Relaxed structures from a DFT study of Si at the coincidence interface of Cu(111) with Ta-terminated WC-type TaN(0001)

They can include metastable forms and reference structures, such as a clean host or a free molecule. Learned potentials proposed many of the starting structures, and made any amorphous part.

A slab (Cu84N27SiTa36), relaxed in r2SCAN with the first 30 atoms held:
148
Lattice="7.5849 4.3791 0 -7.5849 4.3791 0 0 0 36.35" pbc="T T F"
N 2.486 1.462 13.709
N -0.051 2.927 13.709
N 5.006 2.927 13.709
N -2.579 4.377 13.709
N 2.478 4.377 13.709
N 7.534 4.377 13.709
N -0.042 5.842 13.709
N 5.014 5.842 13.709
N 2.478 7.306 13.709
Ta -0.865 1.463 15.178
Ta -3.431 2.9 15.178
Ta 1.625 2.899 15.178
Ta -5.961 4.404 15.178
Ta -0.904 4.404 15.178
Ta 4.153 4.404 15.178
Ta -3.393 5.842 15.178
Ta 1.663 5.842 15.178
Ta -0.903 7.279 15.178
Cu -1.906 1.466 17.493
Cu 0.795 1.462 17.453
Cu -5.442 3.501 17.493
Cu -0.385 3.501 17.493
Cu 4.671 3.501 17.493
Cu -2.908 3.8 17.493
Cu 2.148 3.8 17.493
Cu -4.435 5.845 17.493
Cu -1.733 5.841 17.453
Cu 0.622 5.845 17.493
Cu 3.323 5.841 17.453
Cu -0.38 8.179 17.493
Si -4.262 4.382 4.522
Ta -0.899 1.448 6.507
Ta -3.407 2.901 6.472
Ta 1.631 2.933 6.509
Ta -5.972 4.382 6.472
Ta -0.878 4.382 6.51
Ta 4.183 4.382 6.507
Ta 1.631 5.83 6.51
Ta -3.407 5.863 6.472
Ta -0.899 7.316 6.508
N 2.478 1.467 7.958
N -0.045 2.927 7.971
N 5.016 2.934 7.968
N -2.571 4.382 7.957
N 2.476 4.382 7.971
N 7.523 4.382 7.968
N -0.045 5.837 7.971
N 5.016 5.829 7.968
N 2.478 7.297 7.957
Ta -0.89 1.464 9.391
Ta -3.419 2.922 9.38
Ta 1.638 2.921 9.391
Ta -5.947 4.382 9.38
Ta -0.891 4.382 9.391
Ta 4.164 4.382 9.391
Ta -3.419 5.841 9.38
Ta 1.638 5.842 9.391
Ta -0.89 7.3 9.391
N 2.482 1.46 10.833
N -0.048 2.923 10.839
N 5.008 2.921 10.834
N -2.579 4.382 10.833
N 2.48 4.381 10.839
N 7.538 4.381 10.834
N -0.047 5.841 10.839
N 5.009 5.843 10.834
N 2.482 7.303 10.833
Ta -0.891 1.462 12.285
Ta -3.419 2.923 12.283
Ta 1.638 2.922 12.285
Ta -5.946 4.381 12.283
Ta -0.891 4.381 12.285
Ta 4.166 4.381 12.285
Ta -3.419 5.841 12.283
Ta 1.638 5.842 12.285
Ta -0.89 7.301 12.285
Cu -0.478 0.775 19.57
Cu -4.216 2.921 19.57
Cu -1.728 2.927 19.564
Cu 0.841 2.921 19.571
Cu 3.329 2.927 19.564
Cu -5.545 5.085 19.572
Cu -0.488 5.085 19.572
Cu 4.569 5.085 19.572
Cu -3.006 5.154 19.57
Cu 2.05 5.154 19.57
Cu -1.688 7.3 19.57
Cu 0.801 7.306 19.564
Cu -2.984 2.194 21.637
Cu -0.456 2.207 21.636
Cu 2.073 2.194 21.637
Cu -6.789 4.388 21.637
Cu -4.253 4.391 21.633
Cu -1.733 4.388 21.637
Cu 0.804 4.391 21.633
Cu 3.324 4.388 21.637
Cu 5.86 4.391 21.633
Cu -2.985 6.586 21.636
Cu -0.455 6.573 21.637
Cu 2.072 6.586 21.636
Cu -1.719 1.473 23.701
Cu 0.808 1.473 23.7
Cu -5.513 3.664 23.702
Cu -2.986 3.662 23.702
Cu -0.457 3.664 23.702
Cu 2.07 3.662 23.702
Cu 4.6 3.664 23.702
Cu -4.247 5.852 23.701
Cu -1.721 5.852 23.7
Cu 0.809 5.852 23.701
Cu 3.336 5.852 23.7
Cu -0.458 8.041 23.702
Cu -0.452 0.747 25.766
Cu -4.245 2.936 25.767
Cu -1.716 2.936 25.766
Cu 0.812 2.936 25.767
Cu 3.34 2.936 25.766
Cu -5.509 5.126 25.766
Cu -2.98 5.126 25.766
Cu -0.452 5.126 25.766
Cu 2.076 5.126 25.766
Cu 4.604 5.126 25.766
Cu -1.717 7.316 25.767
Cu 0.812 7.315 25.766
Cu -2.975 2.21 27.826
Cu -0.447 2.21 27.826
Cu 2.081 2.21 27.826
Cu -6.768 4.4 27.825
Cu -4.239 4.4 27.825
Cu -1.711 4.4 27.825
Cu 0.817 4.4 27.825
Cu 3.346 4.4 27.825
Cu 5.874 4.4 27.825
Cu -2.975 6.589 27.826
Cu -0.447 6.59 27.826
Cu 2.082 6.589 27.826
Cu -1.71 1.481 29.867
Cu 0.818 1.481 29.867
Cu -5.503 3.671 29.866
Cu -2.975 3.671 29.866
Cu -0.446 3.671 29.866
Cu 2.082 3.671 29.866
Cu 4.61 3.671 29.866
Cu -4.239 5.86 29.867
Cu -1.71 5.86 29.867
Cu 0.818 5.86 29.867
Cu 3.346 5.86 29.867
Cu -0.447 8.05 29.866

A slab (Cu84N27SiTa36), relaxed in r2SCAN with the first 30 atoms held:
148
Lattice="7.5849 4.3791 0 -7.5849 4.3791 0 0 0 36.35" pbc="T T F"
N 2.486 1.462 13.709
N -0.051 2.927 13.709
N 5.006 2.927 13.709
N -2.579 4.377 13.709
N 2.478 4.377 13.709
N 7.534 4.377 13.709
N -0.042 5.842 13.709
N 5.014 5.842 13.709
N 2.478 7.306 13.709
Ta -0.865 1.463 15.178
Ta -3.431 2.9 15.178
Ta 1.625 2.899 15.178
Ta -5.961 4.404 15.178
Ta -0.904 4.404 15.178
Ta 4.153 4.404 15.178
Ta -3.393 5.842 15.178
Ta 1.663 5.842 15.178
Ta -0.903 7.279 15.178
Cu -1.906 1.466 17.493
Cu 0.795 1.462 17.453
Cu -5.442 3.501 17.493
Cu -0.385 3.501 17.493
Cu 4.671 3.501 17.493
Cu -2.908 3.8 17.493
Cu 2.148 3.8 17.493
Cu -4.435 5.845 17.493
Cu -1.733 5.841 17.453
Cu 0.622 5.845 17.493
Cu 3.323 5.841 17.453
Cu -0.38 8.179 17.493
Si 0.794 1.464 4.522
Ta -0.916 1.463 6.472
Ta -3.428 2.908 6.508
Ta 1.65 2.944 6.473
Ta -5.935 4.36 6.472
Ta -0.897 4.393 6.509
Ta 4.157 4.397 6.508
Ta -3.405 5.841 6.51
Ta 1.654 5.842 6.507
Ta -0.897 7.29 6.509
N 2.486 1.462 7.957
N -0.05 2.927 7.957
N 5.011 2.918 7.972
N -2.574 4.386 7.972
N 2.487 4.394 7.968
N 7.534 4.377 7.957
N -0.053 5.842 7.971
N 4.995 5.841 7.968
N 2.487 7.289 7.968
Ta -0.89 1.462 9.38
Ta -3.418 2.924 9.391
Ta 1.638 2.922 9.38
Ta -5.947 4.382 9.38
Ta -0.89 4.381 9.391
Ta 4.167 4.38 9.391
Ta -3.42 5.841 9.391
Ta 1.636 5.842 9.391
Ta -0.89 7.302 9.391
N 2.478 1.462 10.834
N -0.047 2.92 10.833
N 5.009 2.922 10.839
N -2.576 4.382 10.839
N 2.48 4.381 10.834
N 7.538 4.384 10.833
N -0.048 5.842 10.839
N 5.01 5.842 10.834
N 2.48 7.302 10.834
Ta -0.891 1.462 12.283
Ta -3.419 2.922 12.285
Ta 1.638 2.922 12.283
Ta -5.947 4.381 12.283
Ta -0.89 4.381 12.285
Ta 4.166 4.381 12.285
Ta -3.42 5.841 12.285
Ta 1.638 5.841 12.285
Ta -0.89 7.302 12.285
Cu -0.482 0.771 19.571
Cu -4.22 2.917 19.571
Cu -1.731 2.923 19.564
Cu 0.837 2.917 19.571
Cu 3.325 2.923 19.564
Cu -5.548 5.081 19.572
Cu -0.492 5.081 19.572
Cu 4.565 5.081 19.571
Cu -3.01 5.15 19.571
Cu 2.047 5.15 19.571
Cu -1.692 7.296 19.571
Cu 0.797 7.302 19.564
Cu -2.99 2.187 21.637
Cu -0.463 2.201 21.637
Cu 2.066 2.187 21.637
Cu -6.796 4.381 21.638
Cu -4.26 4.384 21.633
Cu -1.739 4.381 21.638
Cu 0.797 4.384 21.633
Cu 3.317 4.381 21.638
Cu 5.853 4.384 21.633
Cu -2.991 6.58 21.637
Cu -0.462 6.566 21.637
Cu 2.065 6.58 21.637
Cu -1.729 1.463 23.701
Cu 0.798 1.464 23.7
Cu -5.523 3.655 23.702
Cu -2.996 3.653 23.702
Cu -0.466 3.655 23.702
Cu 2.061 3.653 23.702
Cu 4.59 3.655 23.702
Cu -4.257 5.843 23.701
Cu -1.73 5.843 23.7
Cu 0.799 5.843 23.701
Cu 3.326 5.843 23.7
Cu -0.468 8.032 23.702
Cu -0.464 0.735 25.766
Cu -4.257 2.925 25.767
Cu -1.729 2.925 25.766
Cu 0.8 2.925 25.767
Cu 3.328 2.925 25.766
Cu -5.521 5.115 25.767
Cu -2.992 5.114 25.766
Cu -0.465 5.115 25.767
Cu 2.064 5.114 25.766
Cu 4.592 5.115 25.767
Cu -1.729 7.304 25.767
Cu 0.8 7.304 25.766
Cu -2.989 2.197 27.826
Cu -0.46 2.197 27.826
Cu 2.067 2.197 27.826
Cu -6.782 4.386 27.826
Cu -4.253 4.387 27.825
Cu -1.725 4.386 27.826
Cu 0.803 4.387 27.825
Cu 3.332 4.386 27.826
Cu 5.86 4.387 27.825
Cu -2.989 6.576 27.826
Cu -0.461 6.576 27.826
Cu 2.068 6.576 27.826
Cu -1.726 1.467 29.867
Cu 0.803 1.466 29.868
Cu -5.518 3.656 29.867
Cu -2.99 3.656 29.866
Cu -0.461 3.656 29.867
Cu 2.066 3.656 29.866
Cu 4.595 3.656 29.867
Cu -4.254 5.846 29.867
Cu -1.726 5.846 29.868
Cu 0.803 5.846 29.867
Cu 3.331 5.846 29.868
Cu -0.462 8.035 29.866

A slab (Cu84N27SiTa36), relaxed in r2SCAN with the first 30 atoms held:
148
Lattice="7.5849 4.3791 0 -7.5849 4.3791 0 0 0 36.35" pbc="T T F"
N 2.486 1.462 13.709
N -0.051 2.927 13.709
N 5.006 2.927 13.709
N -2.579 4.377 13.709
N 2.478 4.377 13.709
N 7.534 4.377 13.709
N -0.042 5.842 13.709
N 5.014 5.842 13.709
N 2.478 7.306 13.709
Ta -0.865 1.463 15.178
Ta -3.431 2.9 15.178
Ta 1.625 2.899 15.178
Ta -5.961 4.404 15.178
Ta -0.904 4.404 15.178
Ta 4.153 4.404 15.178
Ta -3.393 5.842 15.178
Ta 1.663 5.842 15.178
Ta -0.903 7.279 15.178
Cu -1.906 1.466 17.493
Cu 0.795 1.462 17.453
Cu -5.442 3.501 17.493
Cu -0.385 3.501 17.493
Cu 4.671 3.501 17.493
Cu -2.908 3.8 17.493
Cu 2.148 3.8 17.493
Cu -4.435 5.845 17.493
Cu -1.733 5.841 17.453
Cu 0.622 5.845 17.493
Cu 3.323 5.841 17.453
Cu -0.38 8.179 17.493
Si 2.482 1.464 4.554
Ta -0.895 1.463 6.49
Ta -3.416 2.919 6.49
Ta 1.624 2.947 6.477
Ta -5.961 4.357 6.476
Ta -0.886 4.39 6.516
Ta 4.168 4.386 6.49
Ta -3.39 5.842 6.478
Ta 1.629 5.841 6.515
Ta -0.887 7.294 6.515
N 2.481 1.463 7.946
N -0.059 2.924 7.98
N 5.016 2.932 7.979
N -2.569 4.373 7.979
N 2.485 4.392 7.979
N 7.526 4.381 7.979
N -0.048 5.842 7.983
N 5.009 5.842 7.953
N 2.485 7.291 7.979
Ta -0.891 1.462 9.384
Ta -3.419 2.922 9.384
Ta 1.638 2.922 9.38
Ta -5.947 4.383 9.38
Ta -0.891 4.381 9.395
Ta 4.166 4.382 9.384
Ta -3.419 5.842 9.38
Ta 1.64 5.842 9.395
Ta -0.891 7.303 9.395
N 2.481 1.463 10.833
N -0.046 2.921 10.838
N 5.007 2.922 10.838
N -2.578 4.382 10.838
N 2.481 4.38 10.838
N 7.539 4.383 10.838
N -0.047 5.842 10.845
N 5.009 5.842 10.837
N 2.481 7.304 10.838
Ta -0.891 1.462 12.283
Ta -3.418 2.922 12.283
Ta 1.638 2.922 12.282
Ta -5.946 4.382 12.282
Ta -0.89 4.381 12.286
Ta 4.167 4.381 12.283
Ta -3.419 5.841 12.282
Ta 1.638 5.841 12.286
Ta -0.89 7.302 12.285
Cu -0.482 0.771 19.571
Cu -4.22 2.917 19.571
Cu -1.732 2.923 19.564
Cu 0.837 2.917 19.571
Cu 3.325 2.923 19.564
Cu -5.549 5.081 19.571
Cu -3.01 5.15 19.571
Cu -0.492 5.081 19.571
Cu 2.046 5.15 19.571
Cu 4.565 5.081 19.571
Cu -1.692 7.296 19.571
Cu 0.797 7.302 19.564
Cu -2.991 2.187 21.637
Cu -0.464 2.2 21.637
Cu 2.066 2.187 21.637
Cu -6.796 4.381 21.637
Cu -4.26 4.384 21.633
Cu -1.74 4.381 21.637
Cu 0.797 4.383 21.633
Cu 3.317 4.381 21.637
Cu 5.853 4.383 21.633
Cu -2.992 6.579 21.636
Cu -0.462 6.566 21.637
Cu 2.065 6.579 21.637
Cu -1.729 1.463 23.701
Cu 0.797 1.463 23.7
Cu -5.523 3.655 23.702
Cu -2.996 3.652 23.702
Cu -0.467 3.655 23.702
Cu 2.06 3.652 23.702
Cu 4.59 3.655 23.702
Cu -4.258 5.842 23.701
Cu -1.731 5.842 23.7
Cu 0.799 5.842 23.701
Cu 3.326 5.842 23.7
Cu -0.468 8.031 23.702
Cu -0.465 0.735 25.766
Cu -4.257 2.924 25.767
Cu -1.729 2.924 25.766
Cu 0.799 2.924 25.767
Cu 3.328 2.924 25.766
Cu -5.522 5.114 25.766
Cu -2.993 5.114 25.766
Cu -0.465 5.114 25.766
Cu 2.064 5.114 25.766
Cu 4.591 5.114 25.766
Cu -1.729 7.303 25.767
Cu 0.799 7.303 25.766
Cu -2.99 2.196 27.826
Cu -0.461 2.196 27.826
Cu 2.067 2.196 27.826
Cu -6.782 4.386 27.825
Cu -4.254 4.386 27.825
Cu -1.726 4.386 27.825
Cu 0.803 4.386 27.825
Cu 3.331 4.386 27.825
Cu 5.859 4.386 27.825
Cu -2.989 6.575 27.826
Cu -0.462 6.576 27.826
Cu 2.067 6.575 27.826
Cu -1.726 1.466 29.866
Cu 0.802 1.466 29.867
Cu -5.518 3.656 29.866
Cu -2.991 3.656 29.866
Cu -0.462 3.656 29.866
Cu 2.066 3.656 29.866
Cu 4.595 3.656 29.866
Cu -4.254 5.845 29.866
Cu -1.726 5.845 29.867
Cu 0.802 5.845 29.866
Cu 3.33 5.845 29.867
Cu -0.462 8.035 29.866

A slab (Cu83N27SiTa36), relaxed in r2SCAN with the first 30 atoms held:
147
Lattice="7.5849 4.3791 0 -7.5849 4.3791 0 0 0 36.35" pbc="T T F"
N 2.486 1.462 13.709
N -0.051 2.927 13.709
N 5.006 2.927 13.709
N -2.579 4.377 13.709
N 2.478 4.377 13.709
N 7.534 4.377 13.709
N -0.042 5.842 13.709
N 5.014 5.842 13.709
N 2.478 7.306 13.709
Ta -0.865 1.463 15.178
Ta -3.431 2.9 15.178
Ta 1.625 2.899 15.178
Ta -5.961 4.404 15.178
Ta -0.904 4.404 15.178
Ta 4.153 4.404 15.178
Ta -3.393 5.842 15.178
Ta 1.663 5.842 15.178
Ta -0.903 7.279 15.178
Cu -1.906 1.466 17.493
Cu 0.795 1.462 17.453
Cu -5.442 3.501 17.493
Cu -0.385 3.501 17.493
Cu 4.671 3.501 17.493
Cu -2.908 3.8 17.493
Cu 2.148 3.8 17.493
Cu -4.435 5.845 17.493
Cu -1.733 5.841 17.453
Cu 0.622 5.845 17.493
Cu 3.323 5.841 17.453
Cu -0.38 8.179 17.493
Ta -0.891 1.462 6.5
Ta -3.419 2.922 6.5
Ta 1.638 2.922 6.5
Ta -5.947 4.382 6.5
Ta -0.891 4.382 6.5
Ta 4.166 4.382 6.5
Ta -3.419 5.841 6.5
Ta 1.638 5.841 6.5
Ta -0.891 7.301 6.5
N 2.48 1.462 7.971
N -0.048 2.922 7.971
N 5.009 2.922 7.971
N -2.576 4.382 7.971
N 2.48 4.382 7.971
N 7.537 4.382 7.971
N -0.048 5.841 7.971
N 5.009 5.841 7.971
N 2.48 7.301 7.971
Ta -0.891 1.462 9.386
Ta -3.419 2.922 9.386
Ta 1.638 2.922 9.386
Ta -5.947 4.382 9.386
Ta -0.891 4.382 9.386
Ta 4.166 4.381 9.386
Ta -3.419 5.841 9.386
Ta 1.638 5.841 9.386
Ta -0.891 7.301 9.386
N 2.481 1.462 10.837
N -0.048 2.922 10.837
N 5.009 2.922 10.837
N -2.576 4.381 10.837
N 2.48 4.381 10.837
N 7.537 4.381 10.837
N -0.048 5.841 10.837
N 5.009 5.841 10.837
N 2.48 7.301 10.837
Ta -0.891 1.462 12.284
Ta -3.419 2.922 12.284
Ta 1.638 2.922 12.284
Ta -5.947 4.381 12.284
Ta -0.89 4.381 12.284
Ta 4.166 4.381 12.284
Ta -3.419 5.841 12.284
Ta 1.637 5.841 12.284
Ta -0.89 7.301 12.284
Cu -0.484 0.772 19.573
Cu -4.224 2.919 19.572
Cu -1.736 2.925 19.566
Cu 0.834 2.92 19.573
Cu 3.325 2.926 19.566
Cu -5.551 5.083 19.574
Cu -0.496 5.082 19.572
Cu 4.562 5.084 19.573
Cu -3.013 5.152 19.571
Cu 2.045 5.151 19.571
Cu -1.693 7.298 19.572
Cu 0.795 7.302 19.566
Cu -2.998 2.191 21.641
Cu -0.47 2.205 21.636
Cu 2.064 2.192 21.637
Cu -6.801 4.382 21.637
Cu -4.264 4.386 21.634
Cu -1.746 4.386 21.641
Cu 0.792 4.388 21.634
Cu 3.315 4.386 21.641
Cu 5.848 4.386 21.634
Cu -2.993 6.583 21.64
Cu -0.468 6.566 21.641
Cu 2.061 6.579 21.64
Cu -1.736 1.471 23.701
Cu 0.795 1.47 23.691
Cu -5.526 3.656 23.702
Cu -3.002 3.66 23.71
Cu -0.473 3.663 23.702
Cu 2.06 3.661 23.702
Cu 4.589 3.662 23.71
Cu -4.257 5.85 23.701
Cu -1.734 5.849 23.711
Cu 0.796 5.846 23.71
Cu 3.323 5.848 23.711
Cu -0.471 8.034 23.702
Cu -0.476 0.738 25.751
Cu -4.267 2.928 25.779
Cu -1.739 2.929 25.775
Cu 0.791 2.933 25.752
Cu 3.321 2.929 25.775
Cu -5.527 5.117 25.751
Cu -3 5.12 25.779
Cu -0.475 5.119 25.779
Cu 2.057 5.119 25.779
Cu 4.582 5.121 25.779
Cu -1.736 7.306 25.78
Cu 0.791 7.306 25.775
Cu -2.99 2.197 27.845
Cu -0.458 2.197 27.816
Cu 2.047 2.196 27.814
Cu -6.79 4.404 27.815
Cu -4.258 4.388 27.825
Cu -1.727 4.387 27.845
Cu 0.793 4.398 27.826
Cu 3.314 4.386 27.844
Cu 5.845 4.389 27.825
Cu -3.007 6.576 27.845
Cu -0.47 6.591 27.846
Cu 2.058 6.59 27.846
Cu -1.703 1.473 29.892
Si 0.795 1.473 29.899
Cu -0.453 3.637 29.894
Cu 2.041 3.637 29.891
Cu -5.54 3.69 29.893
Cu -3 3.664 29.872
Cu 4.589 3.664 29.869
Cu -4.293 5.85 29.891
Cu -1.733 5.851 29.878
Cu 0.795 5.85 29.872
Cu 3.322 5.853 29.877
Cu -0.455 8.069 29.891

A slab (Cu83N27SiTa36), relaxed in r2SCAN with the first 30 atoms held:
147
Lattice="7.5849 4.3791 0 -7.5849 4.3791 0 0 0 36.35" pbc="T T F"
N 2.486 1.462 13.709
N -0.051 2.927 13.709
N 5.006 2.927 13.709
N -2.579 4.377 13.709
N 2.478 4.377 13.709
N 7.534 4.377 13.709
N -0.042 5.842 13.709
N 5.014 5.842 13.709
N 2.478 7.306 13.709
Ta -0.865 1.463 15.178
Ta -3.431 2.9 15.178
Ta 1.625 2.899 15.178
Ta -5.961 4.404 15.178
Ta -0.904 4.404 15.178
Ta 4.153 4.404 15.178
Ta -3.393 5.842 15.178
Ta 1.663 5.842 15.178
Ta -0.903 7.279 15.178
Cu -1.906 1.466 17.493
Cu 0.795 1.462 17.453
Cu -5.442 3.501 17.493
Cu -0.385 3.501 17.493
Cu 4.671 3.501 17.493
Cu -2.908 3.8 17.493
Cu 2.148 3.8 17.493
Cu -4.435 5.845 17.493
Cu -1.733 5.841 17.453
Cu 0.622 5.845 17.493
Cu 3.323 5.841 17.453
Cu -0.38 8.179 17.493
Si 0.795 1.463 4.523
Ta -0.915 1.463 6.472
Ta -3.428 2.907 6.508
Ta 1.65 2.944 6.473
Ta -5.935 4.36 6.472
Ta -0.897 4.393 6.509
Ta 4.157 4.396 6.508
Ta -3.406 5.841 6.51
Ta 1.655 5.842 6.508
Ta -0.897 7.29 6.51
N 2.486 1.462 7.957
N -0.051 2.927 7.958
N 5.011 2.918 7.971
N -2.574 4.386 7.971
N 2.488 4.394 7.968
N 7.534 4.377 7.957
N -0.053 5.842 7.972
N 4.995 5.841 7.968
N 2.487 7.289 7.968
Ta -0.89 1.462 9.38
Ta -3.418 2.924 9.391
Ta 1.638 2.922 9.38
Ta -5.947 4.382 9.38
Ta -0.89 4.381 9.391
Ta 4.167 4.38 9.391
Ta -3.42 5.841 9.391
Ta 1.636 5.841 9.391
Ta -0.89 7.302 9.391
N 2.478 1.462 10.833
N -0.047 2.92 10.833
N 5.009 2.922 10.839
N -2.576 4.382 10.839
N 2.48 4.381 10.834
N 7.538 4.384 10.833
N -0.048 5.842 10.839
N 5.01 5.842 10.834
N 2.48 7.302 10.834
Ta -0.891 1.462 12.283
Ta -3.419 2.922 12.285
Ta 1.638 2.922 12.283
Ta -5.947 4.381 12.283
Ta -0.89 4.381 12.285
Ta 4.166 4.381 12.285
Ta -3.42 5.841 12.285
Ta 1.638 5.841 12.286
Ta -0.89 7.302 12.285
Cu -0.484 0.769 19.572
Cu -4.222 2.915 19.57
Cu -1.733 2.922 19.564
Cu 0.834 2.915 19.572
Cu 3.322 2.921 19.565
Cu -5.551 5.08 19.572
Cu -3.012 5.148 19.57
Cu -0.494 5.08 19.571
Cu 2.044 5.148 19.57
Cu 4.562 5.08 19.571
Cu -1.695 7.293 19.571
Cu 0.794 7.301 19.564
Cu -2.994 2.183 21.636
Cu -0.467 2.197 21.64
Cu 2.061 2.184 21.64
Cu -6.8 4.379 21.64
Cu -4.263 4.381 21.634
Cu -1.742 4.378 21.637
Cu 0.793 4.382 21.634
Cu 3.312 4.379 21.637
Cu 5.849 4.38 21.633
Cu -2.996 6.575 21.636
Cu -0.467 6.565 21.637
Cu 2.061 6.578 21.637
Cu -1.734 1.458 23.703
Cu 0.792 1.46 23.708
Cu -2.998 3.647 23.699
Cu 2.054 3.649 23.704
Cu 4.582 3.649 23.699
Cu -5.527 3.653 23.705
Cu -0.47 3.652 23.705
Cu -4.264 5.838 23.703
Cu -1.736 5.84 23.698
Cu 0.794 5.842 23.698
Cu 3.321 5.839 23.698
Cu -0.474 8.03 23.704
Cu -0.467 0.733 25.776
Cu -4.259 2.922 25.763
Cu -1.727 2.916 25.765
Cu 0.794 2.919 25.777
Cu 3.316 2.917 25.766
Cu -5.529 5.112 25.777
Cu -2.997 5.107 25.762
Cu -0.467 5.113 25.763
Cu 2.056 5.113 25.762
Cu 4.585 5.107 25.762
Cu -1.738 7.301 25.763
Cu 0.794 7.308 25.765
Cu -2.995 2.192 27.812
Cu -4.271 4.386 27.822
Cu -1.733 4.378 27.812
Cu 0.794 4.372 27.822
Cu 3.323 4.378 27.812
Cu 5.86 4.387 27.822
Cu -3 6.572 27.813
Cu -0.468 6.573 27.813
Cu 2.056 6.572 27.813
Cu -0.449 2.18 27.862
Cu 2.039 2.18 27.861
Cu -6.79 4.404 27.862
Cu -1.759 1.46 29.833
Cu -5.514 3.63 29.834
Cu -0.482 3.672 29.834
Cu 2.067 3.672 29.833
Cu -4.239 5.838 29.833
Cu -0.484 8.009 29.833
Cu -2.997 3.649 29.861
Cu 4.583 3.649 29.86
Cu -1.735 5.84 29.868
Cu 0.793 5.843 29.861
Cu 3.321 5.84 29.868

A slab (Cu84N27SiTa36), relaxed in r2SCAN with the first 30 atoms held:
148
Lattice="7.5849 4.3791 0 -7.5849 4.3791 0 0 0 36.35" pbc="T T F"
N 2.486 1.462 13.709
N -0.051 2.927 13.709
N 5.006 2.927 13.709
N -2.579 4.377 13.709
N 2.478 4.377 13.709
N 7.534 4.377 13.709
N -0.042 5.842 13.709
N 5.014 5.842 13.709
N 2.478 7.306 13.709
Ta -0.865 1.463 15.178
Ta -3.431 2.9 15.178
Ta 1.625 2.899 15.178
Ta -5.961 4.404 15.178
Ta -0.904 4.404 15.178
Ta 4.153 4.404 15.178
Ta -3.393 5.842 15.178
Ta 1.663 5.842 15.178
Ta -0.903 7.279 15.178
Cu -1.906 1.466 17.493
Cu 0.795 1.462 17.453
Cu -5.442 3.501 17.493
Cu -0.385 3.501 17.493
Cu 4.671 3.501 17.493
Cu -2.908 3.8 17.493
Cu 2.148 3.8 17.493
Cu -4.435 5.845 17.493
Cu -1.733 5.841 17.453
Cu 0.622 5.845 17.493
Cu 3.323 5.841 17.453
Cu -0.38 8.179 17.493
Si 7.538 4.381 4.554
Ta -0.905 1.487 6.477
Ta -3.414 2.93 6.516
Ta 1.64 2.926 6.491
Ta -5.918 4.382 6.477
Ta -0.9 4.382 6.516
Ta 4.161 4.382 6.491
Ta -3.414 5.834 6.516
Ta 1.64 5.838 6.49
Ta -0.905 7.276 6.477
N 7.537 4.382 7.946
N 2.487 1.471 7.979
N -0.044 2.932 7.979
N 4.998 2.921 7.979
N -2.576 4.382 7.983
N 2.48 4.382 7.953
N -0.044 5.831 7.979
N 4.998 5.843 7.979
N 2.487 7.293 7.979
Ta -0.89 1.462 9.38
Ta -3.42 2.921 9.395
Ta 1.638 2.922 9.385
Ta -5.948 4.382 9.38
Ta -0.889 4.382 9.395
Ta 4.166 4.382 9.384
Ta -3.42 5.843 9.395
Ta 1.638 5.841 9.384
Ta -0.89 7.302 9.38
N 2.479 1.462 10.838
N -0.047 2.92 10.838
N 5.01 2.924 10.838
N -2.576 4.382 10.845
N 2.48 4.381 10.838
N 7.537 4.381 10.833
N -0.047 5.843 10.838
N 5.01 5.84 10.838
N 2.479 7.302 10.838
Ta -0.891 1.462 12.282
Ta -3.419 2.922 12.286
Ta 1.638 2.922 12.284
Ta -5.947 4.381 12.282
Ta -0.89 4.381 12.286
Ta 4.166 4.381 12.284
Ta -3.419 5.841 12.286
Ta 1.638 5.841 12.284
Ta -0.89 7.302 12.282
Cu -0.486 0.767 19.571
Cu -4.224 2.913 19.571
Cu -1.735 2.92 19.564
Cu 0.833 2.913 19.571
Cu 3.321 2.92 19.564
Cu -5.552 5.078 19.571
Cu -3.014 5.146 19.571
Cu -0.496 5.078 19.571
Cu 2.043 5.146 19.571
Cu 4.561 5.078 19.571
Cu -1.696 7.292 19.571
Cu 0.793 7.299 19.564
Cu -2.997 2.18 21.637
Cu -0.47 2.194 21.637
Cu 2.059 2.18 21.637
Cu -6.803 4.374 21.638
Cu -4.267 4.377 21.633
Cu -1.746 4.374 21.638
Cu 0.79 4.377 21.633
Cu 3.31 4.374 21.638
Cu 5.846 4.377 21.633
Cu -2.999 6.573 21.637
Cu -0.469 6.559 21.637
Cu 2.058 6.573 21.637
Cu -1.739 1.454 23.701
Cu 0.788 1.454 23.7
Cu -5.533 3.646 23.703
Cu -3.006 3.643 23.702
Cu -0.476 3.646 23.703
Cu 2.051 3.643 23.702
Cu 4.581 3.646 23.703
Cu -4.267 5.833 23.701
Cu -1.74 5.834 23.7
Cu 0.789 5.833 23.701
Cu 3.317 5.834 23.7
Cu -0.477 8.023 23.702
Cu -0.476 0.724 25.767
Cu -4.269 2.913 25.767
Cu -1.741 2.913 25.767
Cu 0.787 2.913 25.767
Cu 3.316 2.913 25.767
Cu -5.533 5.103 25.767
Cu -3.005 5.103 25.767
Cu -0.477 5.103 25.767
Cu 2.052 5.103 25.767
Cu 4.58 5.103 25.767
Cu -1.741 7.292 25.767
Cu 0.788 7.292 25.767
Cu -3.003 2.184 27.827
Cu -0.475 2.184 27.827
Cu 2.053 2.184 27.827
Cu -6.796 4.373 27.826
Cu -4.267 4.374 27.826
Cu -1.739 4.373 27.826
Cu 0.789 4.374 27.826
Cu 3.318 4.373 27.826
Cu 5.846 4.374 27.826
Cu -3.003 6.563 27.827
Cu -0.475 6.563 27.827
Cu 2.054 6.563 27.827
Cu -1.741 1.453 29.867
Cu 0.788 1.452 29.868
Cu -5.533 3.642 29.867
Cu -3.005 3.642 29.867
Cu -0.477 3.642 29.867
Cu 2.051 3.642 29.867
Cu 4.58 3.642 29.867
Cu -4.269 5.832 29.867
Cu -1.741 5.831 29.868
Cu 0.788 5.832 29.867
Cu 3.316 5.831 29.868
Cu -0.477 8.021 29.867
